Relaxed structures from a DFT study of a free-standing (011) film of 8 cation layers cut from polar orthorhombic (Pca21) ZrO2; polar axis c, with 1 × (NH2⁻ added on the positive face and H⁺ added on the negative face) per 38 Å² cell

They can include metastable forms, forms that only their symmetry keeps from distorting, and reference structures, such as a clean host or a free molecule. Many lattices were held, and may come from another functional. Learned potentials proposed many of the starting structures, and made any amorphous part.

A film (3 H, 1 N, 32 O and 16 Zr atoms), relaxed in r2SCAN+rVV10:
52
Lattice="5.2732 0 0 0 7.1749 0 0 0 29.9" pbc="T T F"
H 4.63 0.119 6.988
H 0.204 5.902 7.221
N 5.121 6.733 7.674
O 4.066 1.755 9.501
Zr 0.122 0.17 9.61
O 1.351 1.86 9.585
O 0.899 5.304 9.963
Zr 0.033 3.421 10.113
O 3.567 4.421 10.064
Zr 2.777 1.689 11.13
O 3.964 6.992 11.17
Zr 2.468 5.404 11.36
O 1.333 0.157 11.494
O 1.635 3.405 11.782
O 4.487 2.689 11.861
O 3.886 5.159 13.033
Zr 5.071 7.106 13.078
O 1.256 5.482 13.314
O 3.254 0.959 13.382
Zr 0.163 3.634 13.407
O 0.669 1.563 13.952
O 4.017 3.377 14.902
Zr 2.806 5.276 14.897
Zr 2.469 1.738 15.053
O 1.415 3.666 15.149
O 4.594 6.424 15.133
O 1.956 6.925 15.728
O 3.853 1.576 16.682
Zr 5.086 3.435 16.797
Zr 0.145 7.15 16.839
O 1.207 1.843 16.949
O 3.309 4.633 16.947
O 0.664 5.148 17.468
O 4.023 6.926 18.44
Zr 2.77 1.671 18.512
Zr 2.435 5.311 18.62
O 1.39 0.034 18.751
O 4.54 2.87 18.802
O 1.895 3.34 19.272
O 3.818 5.165 20.266
Zr 5.093 6.987 20.258
O 3.337 1.034 20.497
Zr 0.066 3.538 20.638
O 1.198 5.399 20.55
O 0.682 1.526 21.013
Zr 2.705 5.171 22.034
Zr 2.397 1.687 22.099
O 3.888 3.284 22.103
O 4.61 6.345 22.294
O 1.43 3.587 22.375
H 0.064 6.514 22.912
O 2.083 6.988 22.853

A film (3 H, 1 N, 32 O and 16 Zr atoms), relaxed in r2SCAN+rVV10:
52
Lattice="5.2732 0 0 0 7.1749 0 0 0 30" pbc="T T F"
H 4.67 0.115 6.997
H 0.243 5.9 7.241
N 5.155 6.731 7.689
O 4.091 1.759 9.514
Zr 0.147 0.174 9.625
O 1.376 1.865 9.598
O 0.921 5.307 9.979
Zr 0.057 3.424 10.129
O 3.59 4.422 10.08
Zr 2.8 1.694 11.141
O 3.987 6.995 11.182
Zr 2.49 5.409 11.374
O 1.356 0.162 11.506
O 1.657 3.408 11.797
O 4.509 2.69 11.875
O 3.91 5.164 13.044
Zr 5.094 7.108 13.093
O 1.28 5.487 13.324
O 3.274 0.953 13.397
Zr 0.182 3.641 13.418
O 0.688 1.569 13.961
O 4.03 3.379 14.91
Zr 2.828 5.285 14.909
Zr 2.483 1.739 15.061
O 1.431 3.674 15.162
O 4.618 6.421 15.154
O 1.972 6.926 15.748
O 3.876 1.568 16.68
Zr 5.105 3.438 16.797
Zr 0.162 7.153 16.874
O 1.229 1.849 16.954
O 3.332 4.641 16.962
O 0.68 5.146 17.489
Zr 2.793 1.663 18.503
O 4.035 6.942 18.483
Zr 2.451 5.342 18.622
O 1.416 0.037 18.757
O 4.589 2.837 18.789
O 1.923 3.356 19.278
O 3.902 5.084 20.205
Zr 5.072 6.98 20.357
O 3.361 1.118 20.492
Zr 0.171 3.513 20.584
O 1.265 5.425 20.622
O 0.758 1.512 21.035
Zr 2.884 5.134 21.997
Zr 2.479 1.743 22.119
O 3.982 3.308 22.122
O 4.406 6.488 22.264
O 1.517 3.527 22.369
H 0.924 6.86 23.003
O 1.899 6.985 22.968
